Relaxed crystal structures

CsBrF (I4/mmm), relaxed in r2SCAN+rVV10:
{"group": "I4/mmm", "cell": {"a": 4.238, "c": 19.887}, "sites": [["Cs", "4e", 0, 0, 0.3302], ["Br", "4e", 0, 0, 0.06], ["F", "4e", 0, 0, 0.1842]]}

CsIF (I4/mmm), relaxed in r2SCAN+rVV10:
{"group": "I4/mmm", "cell": {"a": 4.316, "c": 21.324}, "sites": [["Cs", "4e", 0, 0, 0.3229], ["I", "4e", 0, 0, 0.0644], ["F", "4e", 0, 0, 0.1872]]}

CsAtF (I4/mmm), relaxed in r2SCAN+rVV10:
{"group": "I4/mmm", "cell": {"a": 4.357, "c": 21.852}, "sites": [["Cs", "4e", 0, 0, 0.3205], ["At", "4e", 0, 0, 0.0668], ["F", "4e", 0, 0, 0.1884]]}

CsAtF6 (R-3), relaxed in r2SCAN+rVV10:
{"group": "R-3", "cell": {"a": 7.89, "c": 8.095}, "sites": [["At", "3a", 0, 0, 0], ["Cs", "3b", 0, 0, 0.5], ["F", "18f", 0.1836, 0.2273, 0.1523]]}

FrIF (I4/mmm), relaxed in r2SCAN+rVV10:
{"group": "I4/mmm", "cell": {"a": 4.407, "c": 21.526}, "sites": [["Fr", "4e", 0, 0, 0.3236], ["I", "4e", 0, 0, 0.0639], ["F", "4e", 0, 0, 0.1855]]}

FrIF (I4/mmm), relaxed in r2SCAN:
{"group": "I4/mmm", "cell": {"a": 4.494, "c": 21.588}, "sites": [["Fr", "4e", 0, 0, 0.324], ["I", "4e", 0, 0, 0.0639], ["F", "4e", 0, 0, 0.1855]]}

FrIF (R-3m), relaxed in r2SCAN+rVV10:
{"group": "R-3m", "cell": {"a": 5.169, "c": 32.174}, "sites": [["Fr", "6c", 0, 0, 0.2424], ["I", "3a", 0, 0, 0], ["I", "3b", 0, 0, 0.5], ["F", "6c", 0, 0, 0.0652]]}

CsIF (R-3m), relaxed in r2SCAN+rVV10:
{"group": "R-3m", "cell": {"a": 5.058, "c": 31.85}, "sites": [["Cs", "6c", 0, 0, 0.2418], ["I", "3a", 0, 0, 0], ["I", "3b", 0, 0, 0.5], ["F", "6c", 0, 0, 0.0659]]}

FrIF (R-3m), relaxed in r2SCAN+rVV10:
{"group": "R-3m", "cell": {"a": 5.143, "c": 32.635}, "sites": [["Fr", "6c", 0, 0, 0.2147], ["I", "6c", 0, 0, 0.0422], ["F", "6c", 0, 0, 0.1229]]}

FrIF (P21/c), relaxed in r2SCAN+rVV10:
{"group": "P2_1/c", "cell": {"a": 11.042, "b": 4.317, "c": 8.843, "beta": 101.58}, "sites": [["Fr", "4e", 0.3603, 0.7497, 0.34], ["I", "4e", 0.1178, 0.1174, 0.0294], ["F", "4e", 0.3604, 0.2568, 0.09]]}
